Relaxed structures: amorphous SiO2/HfO2 with an oxide layer of 75% Lu and 25% Y

Each slab has the added oxide between SiO2 below and HfO2 above. Learned potentials melted, quenched and relaxed it. DFT then relaxed only its middle, for up to 12 steps.

A slab (Hf24Lu6O108Si24Y2), relaxed in r2SCAN:
164
Lattice="10.5 0 0 0 10.5 0 0 0 30" pbc="T T F"
O 4.485 0.013 5.21
O 4.401 7.62 5.273
O 4.502 2.638 5.756
Si 3.951 9.093 5.809
O 2.312 8.982 5.85
O 3.802 5.15 5.952
Si 5.057 1.201 6.207
O 6.688 1.162 6.372
O 2.048 3.235 6.584
Si 3.596 3.694 6.601
Si 4.222 6.594 6.553
O 0.42 6.954 6.987
Si 1.615 8.083 7.059
O 10.227 4.294 7.21
O 8.996 0.065 7.259
O 5.656 6.439 7.296
O 4.698 9.013 7.273
O 8.428 6.353 7.485
O 2.917 7.122 7.468
Si 7.608 0.792 7.688
O 4.47 0.941 7.724
Si 0.862 3.185 7.684
Si 9.959 5.845 7.726
O 0.477 1.61 7.867
O 0.916 9.347 7.86
Si 10.395 0.1 8.121
O 4.059 3.789 8.148
Si 6.963 6.134 8.188
Si 5.059 10.08 8.42
O 6.933 4.547 8.478
O 8.03 2.126 8.559
O 6.671 10.283 8.587
O 1.39 3.783 9.111
O 10.106 5.761 9.33
Si 7.283 3.279 9.403
O 6.963 6.976 9.569
Si 4.48 3.637 9.68
O 10.163 10.41 9.746
O 5.82 2.75 9.858
O 4.615 9.809 9.923
Si 0.594 4.775 10.14
O 4.714 5.085 10.425
O 3.345 2.876 10.539
O 1.143 8.304 10.532
O 8.243 3.68 10.598
O 1.774 5.722 10.663
O 8.943 8.313 10.725
Si 10.294 9.209 10.858
Si 7.522 7.588 10.962
Si 1.881 7.166 11.401
Si 5.408 9.877 11.369
O 10.366 4.228 11.49
O 6.354 8.563 11.511
O 3.502 7.19 11.585
O 6.322 0.648 11.786
Si 4.236 5.764 11.819
Si 3.102 3.043 12.114
O 7.789 6.437 12.108
Si 8.813 3.67 12.156
O 4.08 9.913 12.328
O 0.001 9.7 12.382
O 1.625 2.729 12.585
O 3.275 4.629 12.577
O 8.822 2.089 12.671
O 7.108 3.962 12.747
O 4.222 2.13 12.845
O 5.386 5.995 12.904
O 1.214 6.978 12.862
Si 6.905 5.555 13.173
Lu 0.309 1.152 13.323
Si 3.888 0.587 13.421
Hf 6.729 1.799 13.392
O 9.331 4.411 13.598
Y 1.007 4.778 13.576
O 2.41 0.571 13.995
O 5.228 0.53 14.303
Lu 0.472 8.303 14.437
O 7.279 5.83 14.736
O 7.586 0.683 14.785
O 10.395 10.323 15.044
O 0.116 6.085 15.126
O 0.423 2.469 15.173
O 6.19 2.904 15.154
Hf 9.003 5.015 15.598
O 2.093 8.788 15.581
Lu 9.169 1.369 16.047
Lu 1.801 0.721 16.119
O 3.789 3.902 16.074
O 4.246 6.774 16.112
O 5.769 8.862 16.091
Hf 5.999 0.305 16.205
Si 5.264 3.357 16.39
O 3.937 0.254 16.461
Hf 3.662 8.659 16.717
Lu 6.471 6.966 16.778
O 8.625 6.383 16.945
O 8.9 3.446 16.952
O 5.855 4.568 17.363
Hf 3.691 5.429 17.449
O 7.592 0.793 17.543
O 5.33 2.086 17.478
O 0.028 0.938 17.605
O 1.712 5.091 17.677
O 2.396 2.114 17.809
Lu 0.604 3.255 18.085
O 2.301 9.997 18.127
O 3.019 7.538 18.323
O 7.612 8.339 18.262
O 5.079 9.702 18.485
O 5.266 6.761 18.595
Hf 3.756 0.98 18.687
Hf 7.375 2.595 18.708
Hf 8.931 6.904 18.887
Hf 0.454 10.041 18.92
O 0.245 8.045 19.105
O 7.6 5.524 19.352
Y 1.7 6.289 19.545
Hf 7.079 9.783 19.567
O 6.314 1.144 19.737
O 9.089 2.417 19.659
O 3.627 4.925 19.669
O 10.199 5.511 19.776
Hf 4.296 8.357 19.824
Hf 5.74 5.286 19.921
O 9.028 9.923 20.042
O 1.118 3.31 20.122
O 6.214 3.412 20.165
O 3.725 2.167 20.406
O 0.975 0.461 20.544
O 3.542 10.095 20.605
O 6.169 8.297 20.703
O 8.842 7.385 20.973
O 3.047 7.391 21.064
Hf 10.347 2.145 21.249
Hf 2.698 3.692 21.396
Hf 5.418 1.919 21.581
Hf 10.022 5.636 21.79
O 5.915 5.901 21.785
Hf 9.874 9.11 21.803
O 6.108 0.026 21.885
O 1.564 5.397 22.029
Hf 2.467 0.305 22.264
O 9.657 3.73 22.311
Hf 7.33 7.349 22.346
O 9.616 0.562 22.407
O 1.715 2.234 22.437
O 4.349 3.857 22.539
O 7.137 2.437 22.602
O 1.182 9.361 22.568
O 0.095 7.271 22.816
Hf 2.187 7.429 22.82
O 8.272 9.028 22.963
O 4.184 1.048 23.088
O 8.393 5.771 23.052
Hf 7.905 0.686 23.523
O 3.304 9.162 23.52
Hf 5.223 9.613 23.502
Hf 4.991 5.571 23.562
Hf 8.029 3.813 23.737
O 5.789 7.641 23.672
O 3.237 6.302 24.064
O 6.375 4.572 24.536
O 8.628 2.158 24.641
O 6.463 10.494 24.692

A slab (Hf24Lu6O108Si24Y2), relaxed in r2SCAN:
164
Lattice="10.5 0 0 0 10.5 0 0 0 29" pbc="T T F"
O 0.985 2.749 5.194
O 1.237 5.369 5.321
O 4.037 5.784 5.392
O 2.299 7.861 5.546
O 2.121 0.061 5.568
O 10.129 0.573 5.569
O 9.185 4.072 5.777
Si 1.067 1.28 5.903
Si 0.334 4.105 5.891
O 6.572 4.59 5.88
Si 2.515 6.272 5.869
O 6.233 7.219 5.94
O 8.583 8.67 5.873
O 7.373 2.01 5.956
Si 5.492 5.781 6.206
Si 7.741 3.559 6.408
Si 1.964 9.177 6.443
O 6.373 9.893 6.413
Si 9.562 9.841 6.481
Si 7.108 8.425 6.572
Si 7.122 0.737 6.971
O 0.416 9.106 6.993
O 8.574 0.166 7.498
O 1.441 1.63 7.472
O 0.587 4.054 7.492
O 2.531 6.176 7.486
O 5.068 5.57 7.766
O 2.905 9.26 7.769
O 3.155 3.699 8.037
O 7.752 3.458 8.063
O 7.347 8.009 8.132
O 6.284 1.317 8.228
Si 1.657 3.068 8.209
Si 3.575 5.255 8.321
Si 7.073 2.445 9.116
Si 3.509 9.434 9.195
O 5.015 8.896 9.383
Si 7.722 7.498 9.628
O 3.501 0.476 9.729
O 1.397 3.47 9.797
O 9.315 7.648 9.769
O 8.245 1.652 9.893
O 3.227 5.357 9.923
O 6.235 3.444 10.088
O 7.256 5.985 10.079
O 0.882 6.213 10.126
O 2.664 8.51 10.226
Si 1.744 4.9 10.56
O 7.162 8.59 10.717
Si 10.337 7.164 10.895
Si 5.598 8.859 10.908
Si 7.062 4.6 10.958
Si 3.817 0.665 11.314
Si 8.937 2.172 11.268
O 8.509 3.819 11.292
O 10.476 1.927 11.486
O 0.531 8.474 11.645
O 5.201 10.307 11.642
Si 2.108 8.785 11.694
O 4.982 7.68 11.773
O 3.596 2.104 11.904
O 2.51 10.348 12.033
O 1.225 4.709 12.145
O 9.674 6.337 12.108
O 6.398 4.72 12.416
O 8.119 1.56 12.509
O 3.686 5.472 12.633
Lu 1.479 1.726 12.9
Si 4.123 6.939 12.949
O 2.726 7.942 12.945
Si 0.102 5.458 13.158
Lu 4.382 3.604 13.4
Lu 7.745 3.46 13.648
O 5.962 2.296 13.966
O 9.684 4.407 13.954
Lu 7.045 0.512 14.063
O 2.53 2.925 14.239
O 0.835 0.289 14.329
O 4.946 7.061 14.319
O 0.442 6.501 14.389
Y 1.182 8.602 14.823
O 8.704 9.838 14.892
O 8.379 1.901 15.203
O 4.433 4.288 15.566
O 7.332 4.514 15.559
Hf 5.705 5.849 15.682
O 7.542 7.086 15.748
Hf 10.038 0.863 15.779
Lu 9.213 5.662 15.871
O 3.992 1.118 16.045
O 0.593 2.602 16.01
O 6.353 10.144 15.955
O 2.771 8.42 16.056
Hf 2.771 2.737 16.192
Hf 8.112 8.842 16.516
O 10.377 9.33 16.626
Si 5.167 0.358 16.869
Lu 7.605 2.917 17.065
O 5.133 6.678 17.349
O 9.264 4.335 17.629
O 9.443 7.03 17.616
O 5.863 1.642 17.666
O 9.3 1.557 17.712
O 2.146 4.033 17.68
O 1.854 1.466 17.766
Hf 3.619 8.044 17.768
O 4.724 9.706 17.882
O 1.914 6.734 17.979
Hf 0.404 3.012 18.159
O 8.034 9.609 18.336
Hf 0.528 8.25 18.364
O 6.599 4.04 18.596
O 2.328 9.17 18.825
Hf 9.257 5.765 19.347
Hf 8.922 0.461 19.437
Hf 2.368 5.301 19.382
Y 5.649 5.844 19.357
Hf 1.995 0.496 19.477
Hf 5.453 2.564 19.459
O 4.109 4.192 19.536
O 0.098 9.842 19.49
O 0.45 4.499 19.58
O 3.747 6.898 19.807
O 3.757 1.531 19.913
O 0.311 1.793 19.888
O 7.561 6.681 19.883
O 7.343 1.752 19.951
O 0.151 7.06 19.956
O 2.071 0.406 21.581
O 5.58 0.409 21.578
O 9.081 0.408 21.574
O 2.069 5.657 21.582
O 5.578 5.662 21.578
O 9.075 5.662 21.585
O 2.073 2.93 21.781
O 5.576 2.933 21.771
O 9.074 2.936 21.772
O 2.083 8.182 21.777
O 5.583 8.185 21.769
O 9.086 8.183 21.777
Hf 0.322 1.815 22.064
Hf 3.826 1.818 22.066
Hf 7.328 1.818 22.06
Hf 0.332 7.066 22.071
Hf 3.832 7.069 22.064
Hf 7.332 7.069 22.065
Hf 2.074 4.401 23.166
Hf 5.577 4.403 23.16
Hf 9.075 4.402 23.166
Hf 2.084 9.651 23.166
Hf 5.585 9.651 23.161
Hf 9.085 9.654 23.162
O 0.327 0.44 23.535
O 3.829 0.442 23.534
O 7.337 0.442 23.529
O 0.326 5.691 23.543
O 3.825 5.693 23.532
O 7.323 5.694 23.538
O 0.32 3.249 23.593
O 3.828 3.253 23.591
O 7.324 3.252 23.588
O 0.337 8.498 23.598
O 3.839 8.501 23.593
O 7.332 8.502 23.59

A slab (Hf24Lu6O108Si24Y2), relaxed in r2SCAN:
164
Lattice="10.5 0 0 0 10.5 0 0 0 29" pbc="T T F"
O 5.09 1.649 5.233
O 2.459 2.173 5.248
O 3.092 10.142 5.215
O 7.808 2.2 5.497
O 2.63 7.328 5.522
Si 3.602 1.123 5.718
O 10.441 2.784 5.812
O 6.095 4.151 5.759
Si 6.279 2.517 5.949
O 2.141 4.635 5.906
O 9.418 0.23 5.976
O 0.182 6.115 5.968
Si 1.507 3.139 6.145
Si 3.26 8.761 6.065
Si 9.194 1.832 6.274
Si 1.749 6.162 6.298
O 4.846 8.746 6.289
O 8.343 5.433 6.405
O 9.32 8.074 6.532
Si 6.777 5.261 6.75
O 6.265 6.781 6.705
O 7.219 9.412 6.827
Si 9.443 6.507 6.904
Si 8.832 9.543 6.928
Si 6.088 8.315 7.195
O 3.617 1.126 7.349
O 6.202 2.205 7.548
O 2.619 8.9 7.543
O 1.699 2.822 7.74
O 8.988 1.961 7.899
O 1.749 6.509 7.906
O 6.53 4.688 8.249
Si 3.077 2.262 8.376
O 9.324 9.931 8.427
O 4.138 3.494 8.476
O 9.465 6.393 8.535
Si 5.746 3.326 8.626
Si 2.61 7.685 8.618
O 5.972 8.357 8.828
O 3.969 6.852 8.931
Si 8.656 0.828 9.03
O 7.136 0.585 9.644
O 3 1.445 9.755
Si 5.217 7.354 9.851
Si 9.597 5.841 10.037
O 2.089 8.227 10.042
O 6.134 3.366 10.219
O 0.357 4.887 10.18
O 8.372 4.763 10.427
O 6.024 6.122 10.511
O 9.114 1.35 10.562
Si 6.797 4.717 10.927
O 4.584 8.317 10.999
O 9.457 7.072 11.074
Si 7.744 0.441 11.206
O 8.24 9.414 11.193
Si 2.556 1.163 11.28
Lu 10.278 3.232 11.266
Si 3.015 8.555 11.346
O 1.082 1.675 11.475
O 2.658 10.082 11.769
Si 8.971 8.262 12.07
O 3.642 1.882 12.252
O 6.866 4.536 12.508
O 7.125 0.908 12.591
O 1.478 4.239 12.587
O 2.664 7.662 12.631
O 10.151 8.868 12.94
O 7.756 7.652 12.991
O 9.789 3.236 13.559
Y 2.773 5.718 13.716
Si 3.461 2.244 13.806
Si 0.898 3.454 13.84
Lu 1.399 8.883 14.029
O 3.94 3.748 14.085
O 1.807 2.078 14.191
Lu 7.901 4.367 14.296
Si 7.145 7.96 14.458
O 5.67 8.612 14.643
Y 6.527 0.619 14.711
O 1.16 6.902 14.701
O 4.228 1.167 14.773
O 7.95 9.314 15.037
O 7.246 6.45 15.143
O 1.073 4.332 15.187
O 6.725 2.928 15.357
O 4.043 6.028 15.484
O 3.062 9.3 15.46
O 0.668 10.214 15.7
O 8.802 1.369 16.061
Lu 4.719 4.028 16.127
O 9.138 4.803 16.123
Hf 2.717 0.575 16.321
Hf 0.365 6.129 16.306
Lu 4.392 7.895 16.268
Hf 9.392 9.792 16.402
Lu 10.421 2.813 16.487
O 9.395 7.59 16.549
O 3.007 2.7 16.554
Hf 7.844 6.242 17.204
O 6.657 0.601 17.433
Hf 7.403 2.426 17.359
O 1.446 7.383 17.409
O 6.347 7.617 17.5
O 6.698 4.585 17.561
O 1.225 1.422 17.67
O 5.356 2.615 17.701
O 0.901 4.432 17.742
O 3.814 0.141 17.874
O 3.845 4.75 18.221
O 9.443 10.221 18.315
O 9.273 2.833 18.388
Hf 2.576 3.193 18.418
O 3.806 7.812 18.686
O 9.054 5.876 18.762
Hf 5.278 0.943 19.039
Hf 1.891 7.738 19.198
Hf 0.206 0.76 19.315
Hf 5.437 4.123 19.288
Hf 10.217 4.477 19.384
Hf 5.627 7.835 19.359
O 3.944 2.503 19.692
O 6.672 2.506 19.762
O 1.065 2.69 19.85
O 6.276 6 19.847
O 1.328 9.635 19.756
O 6.206 9.658 19.808
O 1.264 5.969 19.869
O 5.208 0.816 21.474
O 10.458 0.821 21.462
O 5.203 4.311 21.476
O 10.454 4.317 21.463
O 5.205 7.807 21.475
O 10.456 7.819 21.464
O 2.487 0.816 21.658
O 7.736 0.814 21.668
O 2.483 4.32 21.66
O 7.73 4.311 21.676
O 2.485 7.819 21.66
O 7.733 7.813 21.671
Hf 1.37 2.567 21.941
Hf 1.369 6.068 21.944
Hf 1.37 9.568 21.944
Hf 6.619 2.562 21.962
Hf 6.619 6.062 21.962
Hf 6.622 9.563 21.958
Hf 3.953 0.815 23.055
Hf 9.211 0.815 23.053
Hf 3.952 4.316 23.056
Hf 9.211 4.312 23.055
Hf 3.952 7.815 23.056
Hf 9.209 7.814 23.054
O 0.006 2.568 23.42
O 5.249 2.562 23.435
O 0.005 6.066 23.421
O 5.25 6.06 23.435
O 0.004 9.57 23.419
O 5.248 9.564 23.425
O 2.807 2.567 23.471
O 8.064 2.561 23.488
O 2.807 6.069 23.476
O 8.065 6.066 23.484
O 2.806 9.566 23.478
O 8.063 9.566 23.484

A slab (Hf24Lu6O108Si24Y2), relaxed in r2SCAN:
164
Lattice="10.5 0 0 0 10.5 0 0 0 29" pbc="T T F"
O 4.387 8.602 5.172
O 2.157 7.042 5.312
O 7.006 9.18 5.338
O 1.742 9.541 5.391
O 4.971 0.527 5.583
O 9.665 8.575 5.6
Si 2.89 8.423 5.748
Si 5.517 9.542 5.889
O 5.868 2.868 6.027
O 10.315 5.756 5.992
O 10.125 0.453 6.12
O 2.182 4.626 6.052
O 7.888 6.806 6.096
O 8.047 4.34 6.197
Si 8.16 8.385 6.171
Si 0.329 9.527 6.21
O 3.144 2.26 6.335
Si 1.388 6 6.29
Si 4.702 1.822 6.494
O 0.4 2.81 6.511
Si 8.85 5.644 6.661
Si 1.938 3.24 6.815
Si 7.188 3.207 6.919
Si 9.874 1.693 7.092
O 8.286 2.009 7.074
O 3.113 8.473 7.365
O 5.635 9.435 7.502
O 0.643 9.047 7.748
O 1.496 6.551 7.821
O 8.072 8.752 7.765
O 4.987 1.571 8.086
O 8.966 5.626 8.284
Si 1.843 8.073 8.289
O 1.97 3.516 8.4
O 6.578 3.609 8.388
O 10.328 1.296 8.577
Si 6.776 9.222 8.629
Si 5.551 2.625 9.216
O 7.381 10.491 9.408
O 6.041 8.207 9.724
O 4.23 3.345 9.813
Si 2.627 3.478 9.879
Si 9.137 5.663 9.893
O 2.008 8.216 9.854
Si 0.377 1.469 10.064
O 0.2 5.778 10.292
O 1.745 2.23 10.434
O 6.322 2.013 10.516
O 8.43 6.98 10.522
O 0.499 10.397 10.522
O 3.11 0.025 10.682
O 8.626 4.31 10.67
Si 1.908 9.518 10.808
Si 7.009 0.575 10.878
O 2.405 4.721 10.901
O 9.768 2.042 11.078
Si 5.63 8.471 11.285
O 5.746 10.125 11.326
Si 1.05 5.305 11.585
Si 9.297 3.419 11.872
O 8.104 0.345 11.982
O 4.215 8.305 12.043
Si 8.261 7.295 12.116
O 0.26 4.067 12.336
O 6.769 7.912 12.292
O 1.527 9.06 12.295
Lu 10.055 10.321 12.529
Lu 4.03 10.483 12.568
O 1.138 6.417 12.741
O 9.335 8.335 12.785
O 8.504 6.008 13.022
O 8.635 3.046 13.259
O 0.865 1.053 13.732
Hf 2.545 7.675 13.674
O 5.771 0.508 13.885
O 3.47 1.621 14.016
O 3.713 6.239 13.968
Hf 9.931 6.764 14.398
O 2.876 9.713 14.352
O 5.546 3.244 14.494
Si 2.191 0.681 14.645
Si 5.038 1.717 14.698
Lu 0.163 3.183 14.781
Y 6.875 9.313 15.15
Lu 7.637 3.823 15.179
O 9.571 5.012 15.15
O 1.249 7.415 15.209
O 2.079 3.69 15.518
Y 3.955 4.793 15.468
O 8.756 7.968 15.45
O 5.636 7.86 15.687
O 9.017 2.399 15.945
O 1.798 1.085 16.105
O 5.04 1.313 16.233
O 6.595 4.027 17.062
O 3.735 6.302 17.146
O 7.323 9.467 17.281
Hf 2.024 2.614 17.433
O 0.122 9.112 17.426
O 3.803 3.733 17.481
O 0.26 3.772 17.461
Lu 1.85 7.713 17.473
Hf 8.866 7.958 17.542
O 3.676 8.921 17.54
Hf 5.307 7.618 17.662
O 7.279 6.797 17.818
O 7.281 1.659 17.918
O 10.153 6.489 17.941
Hf 5.351 2.34 17.99
Hf 9.206 2.359 18.012
O 0.528 1.413 18.287
O 3.341 1.388 18.363
Lu 7.007 5.045 18.966
Hf 3.659 5.095 19.036
Hf 0.344 4.996 19.064
O 1.973 6.25 19.09
Hf 3.807 10.14 19.114
Hf 0.117 10.162 19.113
Hf 7.213 10.432 19.093
O 5.231 6.261 19.238
O 5.471 0.883 19.409
O 8.97 3.883 19.407
O 5.532 8.905 19.425
O 8.978 0.889 19.461
O 1.968 3.686 19.471
O 8.899 8.854 19.471
O 1.926 9.194 19.515
O 5.362 3.675 19.568
O 0.185 4.848 21.2
O 3.686 4.848 21.201
O 7.188 4.845 21.201
O 0.194 10.099 21.196
O 3.693 10.094 21.197
O 7.187 10.097 21.199
O 0.187 2.322 21.394
O 3.689 2.32 21.387
O 7.184 2.32 21.392
O 0.183 7.571 21.395
O 3.687 7.569 21.397
O 7.191 7.567 21.389
Hf 1.937 3.438 21.68
Hf 5.436 3.439 21.682
Hf 8.935 3.437 21.682
Hf 1.936 8.685 21.68
Hf 5.44 8.685 21.681
Hf 8.936 8.687 21.68
Hf 0.188 0.85 22.78
Hf 3.689 0.85 22.778
Hf 7.186 0.852 22.783
Hf 0.182 6.1 22.785
Hf 3.684 6.099 22.787
Hf 7.187 6.101 22.784
O 8.941 10.06 23.148
O 1.941 1.996 23.203
O 5.434 2.001 23.21
O 8.935 2 23.209
O 1.934 4.804 23.156
O 5.434 4.807 23.157
O 8.934 4.807 23.155
O 1.931 7.246 23.209
O 5.439 7.248 23.208
O 8.933 7.252 23.215
O 1.941 10.054 23.151
O 5.44 10.057 23.153

A slab (Hf24Lu6O108Si24Y2), relaxed in r2SCAN:
164
Lattice="10.5 0 0 0 10.5 0 0 0 29" pbc="T T F"
O 1.002 2.716 5.247
O 2.104 0.169 5.309
O 2.278 7.878 5.269
O 9.487 4.816 5.364
O 1.642 5.239 5.375
O 3.65 2.209 5.512
O 10.461 9.365 5.571
Si 0.465 4.179 5.789
Si 2.14 1.703 5.862
Si 1.547 9.244 5.851
O 7.857 9.764 5.918
O 6.905 5.936 6.012
O 4.192 6.049 5.954
Si 2.596 6.413 5.973
O 9.032 7.354 5.955
O 5.622 3.816 6.111
Si 8.516 5.862 6.225
O 6.033 1.217 6.284
Si 9.152 8.893 6.383
Si 4.952 2.414 6.46
Si 5.515 5.344 6.627
Si 6.982 0.121 6.986
O 0.287 3.91 7.379
O 2.01 1.713 7.498
O 2.138 6.531 7.529
O 1.738 9.137 7.454
O 8.753 5.523 7.789
O 6.092 9.52 7.816
O 8.085 0.843 7.969
O 4.447 2.524 8.01
O 9.304 9.105 8.018
O 5.449 5.414 8.262
O 3.814 0.083 8.377
Si 2.284 7.912 8.351
Si 3.244 1.565 8.54
Si 9.769 4.477 8.479
O 3.886 8.082 8.6
Si 4.805 9.402 8.787
O 8.913 3.225 8.959
Si 8.61 1.709 9.213
Si 9.545 9.636 9.511
O 9.895 0.778 9.562
O 10.476 5.226 9.686
O 1.61 7.407 9.737
Si 5.821 5.176 9.808
O 6.261 3.594 9.921
O 2.814 1.853 10.047
O 8.199 9.426 10.332
O 6.815 6.277 10.374
O 5.162 9.511 10.393
O 4.407 5.248 10.596
Si 0.929 6.168 10.553
O 0.214 9.308 10.641
O 7.843 1.742 10.691
Si 6.517 2.659 11.207
O 1.941 5.153 11.28
O 5.453 1.438 11.478
O 0.024 6.903 11.677
Y 7.458 7.821 11.677
Si 3.448 5.085 11.84
Si 5.119 10.358 11.809
Lu 9.379 0.538 11.887
Lu 2.561 1.841 12.114
Si 0.176 8.46 12.112
O 0.431 1.877 12.321
O 6.688 3.569 12.488
O 3.73 10.473 12.648
O 3.661 3.719 12.718
O 9.278 8.97 12.739
O 6.273 9.614 12.716
O 3.733 6.357 12.839
O 1.458 8.873 12.952
O 8.063 6.444 13.194
O 8.801 0.958 13.812
Lu 5.513 4 14.166
O 2.043 1.343 14.34
O 1.532 5.922 14.33
Si 3.051 6.44 14.318
Lu 10.35 2.285 14.366
O 9.491 4.339 14.443
Si 8.401 5.565 14.456
Hf 2.407 9.764 14.549
Y 7.225 10.338 14.599
O 6.544 2.095 14.724
O 3.224 7.865 15.082
O 6.966 5.282 15.214
O 4.008 5.468 15.255
O 0.719 9.695 15.555
O 9.112 6.422 15.744
Hf 0.424 5.357 15.882
O 1.003 3.397 16.014
O 8.219 8.98 16.079
Si 6.082 1.983 16.244
O 4.739 2.978 16.164
O 3.445 10.458 16.225
Lu 2.731 1.971 16.261
O 9.425 1.491 16.433
O 6.116 0.417 16.585
O 5.575 8.011 16.68
Hf 7.272 6.981 16.783
Hf 9.771 10.006 16.793
Hf 4.014 6.591 17.025
O 1.86 6.141 17.102
O 6.786 2.667 17.543
O 5.821 5.635 17.575
O 1.198 1.302 17.74
Hf 10.247 2.748 17.846
O 10.338 4.794 17.868
Lu 4.773 9.756 17.865
O 10.497 8.695 18.244
Hf 5.091 3.832 18.259
O 3.398 8.011 18.291
O 3.694 2.332 18.374
O 3.542 5.108 18.586
O 7.909 7.405 18.611
O 8.505 10.353 18.695
Hf 1.541 5.248 18.965
Hf 7.28 1.56 19.314
O 9.008 2.461 19.267
Hf 1.833 8.749 19.306
O 3.246 10.245 19.326
Hf 2.267 1.448 19.429
O 1.155 3.315 19.61
Hf 8.919 8.715 19.566
O 6.041 10.49 19.723
O 6.026 3.21 19.854
O 0.942 6.927 19.866
O 0.78 10.399 19.942
O 7.374 1.621 21.447
O 7.377 5.128 21.45
O 2.127 1.625 21.459
O 2.13 5.123 21.466
O 2.127 8.618 21.459
O 7.375 8.62 21.454
O 4.847 1.614 21.647
O 10.102 1.624 21.649
O 10.102 8.621 21.647
O 4.852 5.117 21.656
O 10.104 5.12 21.653
O 4.851 8.614 21.653
Hf 0.72 3.372 21.947
Hf 5.963 3.365 21.931
Hf 0.721 6.871 21.944
Hf 5.969 6.867 21.941
Hf 0.718 10.371 21.939
Hf 5.965 10.366 21.936
Hf 3.383 1.613 23.044
Hf 8.63 1.62 23.033
Hf 3.386 5.114 23.049
Hf 8.63 5.12 23.036
Hf 3.383 8.612 23.044
Hf 8.633 8.621 23.036
O 2.091 3.365 23.422
O 7.338 3.373 23.398
O 2.091 6.872 23.421
O 7.34 6.872 23.415
O 2.091 10.37 23.41
O 7.339 10.376 23.405
O 4.535 3.36 23.466
O 9.778 3.369 23.468
O 4.534 6.862 23.471
O 9.78 6.872 23.462
O 4.534 10.363 23.469
O 9.78 10.371 23.462

A slab (Hf24Lu6O108Si24Y2), relaxed in r2SCAN:
164
Lattice="10.5 0 0 0 10.5 0 0 0 29" pbc="T T F"
O 3.56 4.599 5.182
O 1.228 3.155 5.385
O 6.222 5.467 5.436
O 5.62 2.829 5.508
O 1.014 5.761 5.535
O 0.452 0.403 5.779
Si 5.069 4.354 5.828
Si 2.032 4.522 5.834
O 8.871 6.285 5.85
O 6.392 0.08 5.893
O 6.923 8.059 5.957
O 0.21 8.219 6.04
Si 7.275 6.494 6.191
Si 0.953 1.858 6.346
Si 10.4 6.647 6.336
Si 6.131 1.59 6.46
Si 10.399 9.663 6.712
Si 7.186 9.444 6.772
O 8.786 9.761 6.882
O 2.431 1.623 6.955
O 7.603 1.926 7.019
O 10.278 2.245 7.4
O 4.848 4.446 7.435
O 2.263 4.556 7.446
O 5.017 1.381 7.613
O 8.531 4.134 7.775
O 7.056 6.276 7.782
Si 8.781 2.547 7.907
O 0.083 6.417 7.946
Si 3.51 1.493 8.147
O 0.661 9.747 8.158
O 6.623 9.384 8.307
Si 3.548 4.322 8.404
Si 7.683 5.137 8.713
O 3.064 0.186 8.957
O 3.448 2.837 9.052
O 8.663 1.976 9.391
Si 1.543 10.293 9.442
O 3.848 5.456 9.526
Si 10.26 6.205 9.491
O 6.599 4.322 9.617
O 8.764 5.689 9.754
Si 6.586 9.286 9.937
O 0.906 1.203 10.129
O 0.859 5.168 10.055
O 9.433 9.97 10.248
O 10.275 7.559 10.322
Si 8.525 0.787 10.439
O 7.01 0.269 10.514
O 7.663 8.217 10.566
O 5.146 8.949 10.583
O 1.727 9.251 10.615
Si 9.203 8.529 11.022
Si 3.991 5.545 11.129
Si 6.415 3.899 11.191
O 5.555 2.579 11.509
Si 1.26 4.671 11.525
Si 0.395 1.696 11.586
O 2.861 4.509 11.646
O 3.735 7.032 11.692
O 9.219 1.456 11.787
O 0.585 3.259 11.832
O 5.446 5.16 11.806
O 7.838 3.874 11.939
Si 4.673 8.338 12.03
O 0.769 5.758 12.618
O 9.656 8.637 12.576
Lu 1.287 9.294 12.577
O 1.076 0.909 12.809
O 6.002 7.947 12.905
O 3.687 9.33 12.905
Lu 5.015 1.87 13.422
Hf 7.99 2.487 13.419
O 6.857 0.779 13.586
Si 1.461 6.17 14.02
O 1.797 7.76 14.011
O 6.332 3.44 14.126
O 3.177 2.677 14.226
O 2.826 5.335 14.199
Y 5.952 5.851 14.238
O 9.572 2.544 14.485
Lu 6.405 9.382 14.57
Y 1.008 1.827 14.96
Hf 3.303 8.883 15.035
Si 3.143 4.022 15.119
O 4.753 7.589 15.101
O 0.444 6.01 15.223
O 4.603 10.426 15.21
O 7.875 6.266 15.337
O 1.457 10.166 15.293
Lu 9.516 7.732 15.362
O 8.328 9.552 15.406
O 4.555 4.52 15.766
O 1.924 3.693 16.128
O 10.151 1.191 17.136
O 2.921 8.913 17.068
O 6.464 9.155 17.12
O 10.025 9.095 17.178
O 2.779 1.146 17.286
O 6.55 1.199 17.252
Hf 8.055 5.482 17.341
O 6.245 6.542 17.35
O 9.732 6.67 17.279
Hf 8.186 10.299 17.293
Lu 0.916 5.19 17.397
Hf 1.236 10.237 17.445
O 2.941 6.138 17.464
Lu 4.701 10.413 17.459
O 9.435 4.022 17.722
Hf 4.761 5.222 17.687
O 6.683 4.087 17.882
O 4.386 3.546 18.674
Hf 6.306 2.378 18.811
Hf 10.033 2.409 18.766
O 1.265 3.564 18.807
Hf 2.919 7.667 18.826
Hf 6.388 7.918 18.833
Hf 2.808 2.333 18.887
Hf 9.95 7.863 18.903
O 1.256 8.917 19.015
O 4.617 8.875 19.01
O 8.188 9.065 18.961
O 8.199 1.464 19.219
O 8.116 6.433 19.243
O 1.112 1.043 19.312
O 4.675 1.146 19.308
O 1.048 6.432 19.301
O 4.674 6.387 19.38
O 2.891 2.325 20.971
O 6.394 2.329 20.968
O 9.885 2.331 20.972
O 2.907 7.574 20.964
O 6.401 7.578 20.964
O 9.893 7.579 20.971
O 2.899 5.047 21.164
O 6.399 5.049 21.166
O 9.899 5.053 21.174
O 2.896 10.299 21.16
O 6.4 10.302 21.159
O 9.898 10.301 21.163
Hf 4.648 0.916 21.449
Hf 1.147 0.915 21.453
Hf 8.148 0.92 21.451
Hf 1.152 6.162 21.454
Hf 4.651 6.165 21.45
Hf 8.148 6.168 21.456
Hf 2.902 8.827 22.549
Hf 6.4 8.83 22.549
Hf 2.897 3.579 22.556
Hf 6.396 3.579 22.556
Hf 9.895 3.58 22.561
Hf 9.899 8.832 22.554
O 1.141 2.283 22.927
O 4.646 2.285 22.923
O 8.14 2.287 22.929
O 1.156 7.533 22.921
O 4.655 7.536 22.922
O 8.145 7.538 22.928
O 1.151 4.725 22.986
O 4.645 4.728 22.982
O 8.146 4.73 22.986
O 1.149 9.974 22.979
O 4.649 9.978 22.974
O 8.151 9.981 22.977
